Relaxed structures from a DFT study of gaseous SnEt3Cl; name: chlorotriethyltin

They can include metastable forms and fragments. An ion may have rearranged or come apart. Learned potentials proposed many of the starting structures.

The neutral form of SnEt3Cl (6 C, 1 Cl, 15 H and 1 Sn atoms, singlet), relaxed in ωB97X-D3(BJ):
23
pbc="F F F"
Sn 0.033 0.094 0.006
C 2.177 -0.351 -2.123
C 1.728 -0.929 -0.779
H 1.389 -0.446 -2.888
H 3.073 -0.866 -2.509
H 2.42 0.72 -2.035
H 1.477 -1.999 -0.867
H 2.532 -0.854 -0.029
C 0.693 -0.326 2.959
C -0.488 -0.462 1.994
H 1.53 -0.982 2.67
H 0.409 -0.591 3.991
H 1.077 0.707 2.974
H -1.328 0.178 2.307
H -0.869 -1.497 1.973
C -2.725 1.134 -0.789
C -1.62 0.224 -1.33
H -3.134 0.754 0.162
H -3.566 1.221 -1.497
H -2.344 2.15 -0.598
H -1.997 -0.797 -1.514
H -1.237 0.597 -2.293
Cl 0.768 2.322 0.214

The cation of SnEt3Cl (6 C, 1 Cl, 15 H and 1 Sn atoms, charge +1, doublet), relaxed in ωB97X-D3(BJ):
23
pbc="F F F"
Sn 0.656 -0.097 0.271
C 2.363 -0.456 -2.239
C 1.991 -1.19 -0.952
H 1.498 -0.331 -2.908
H 3.119 -1.035 -2.791
H 2.786 0.539 -2.036
H 1.534 -2.175 -1.136
H 2.871 -1.358 -0.307
C -0.757 0.706 2.859
C -0.31 -0.542 2.101
H 0.091 1.364 3.098
H -1.234 0.413 3.807
H -1.487 1.299 2.288
H -1.146 -1.22 1.863
H 0.425 -1.135 2.671
C -2.325 0.78 -0.612
C -1.257 -0.018 -1.261
H -2.762 0.285 0.267
H -3.146 0.883 -1.355
H -2.002 1.802 -0.364
H -1.383 -1.107 -1.352
H -0.656 0.453 -2.052
Cl 1.129 2.139 0.141

The anion of SnEt3Cl (6 C, 1 Cl, 15 H and 1 Sn atoms, charge -1, doublet), relaxed in ωB97X-D3(BJ):
23
pbc="F F F"
Sn 0.875 -0.765 -0.475
C -1.536 -2.106 0.949
C -1.248 -0.982 -0.047
H -1.014 -1.939 1.909
H -2.613 -2.217 1.179
H -1.183 -3.076 0.558
H -1.635 -0.019 0.332
H -1.743 -1.178 -1.011
C 0.606 1.015 2.133
C 1.56 -0.028 1.548
H 0.435 1.847 1.428
H -0.383 0.576 2.349
H 0.973 1.464 3.079
H 2.569 0.396 1.398
H 1.672 -0.89 2.228
C -0.266 1.446 -2.35
C 1.015 1.105 -1.586
H -0.543 0.618 -3.022
H -0.167 2.361 -2.966
H -1.115 1.606 -1.663
H 1.286 1.913 -0.882
H 1.857 0.995 -2.29
Cl 0.596 -2.143 -2.798
